Relaxed structures from a DFT study of a free-standing 0.94 nm thick (110) film of Nb (Im-3m); 4 atomic layers

They can include metastable forms, forms that only their symmetry keeps from distorting, and reference structures, such as a clean host or a free molecule. Many lattices were held, and may come from another functional.

A film (4 Nb atoms), relaxed in PBEsol:
4
Lattice="2.8751 0 0 -0.9584 2.7107 0 0 0 22" pbc="T T F"
Nb 0.958 1.355 7.664
Nb 0 0 9.837
Nb 0.958 1.355 12.163
Nb 0 0 14.336

A film (4 Nb atoms), relaxed in r2SCAN:
4
Lattice="2.8751 0 0 -0.9584 2.7107 0 0 0 22" pbc="T T F"
Nb 0.958 1.355 7.589
Nb 0 0 9.819
Nb 0.958 1.355 12.181
Nb 0 0 14.411
